Relaxed crystal structures

AsI7 (P-421m), relaxed in r2SCAN+rVV10:
{"group": "P-42_1m", "cell": {"a": 11.032, "c": 6.413}, "sites": [["As", "2a", 0, 0, 0], ["I", "2c", 0, 0.5, 0.3334], ["I", "4e", 0.1871, 0.6871, 0.335], ["I", "8f", 0.0877, 0.8427, 0.7478]]}
